Relaxed crystal structures

MgZn2P2 (P-4m2), relaxed in r2SCAN:
{"group": "P-4m2", "cell": {"a": 3.99, "c": 6.113}, "sites": [["Zn", "1a", 0, 0, 0], ["Zn", "1b", 0.5, 0.5, 0], ["Mg", "1c", 0.5, 0.5, 0.5], ["P", "2g", 0, 0.5, 0.2325]]}
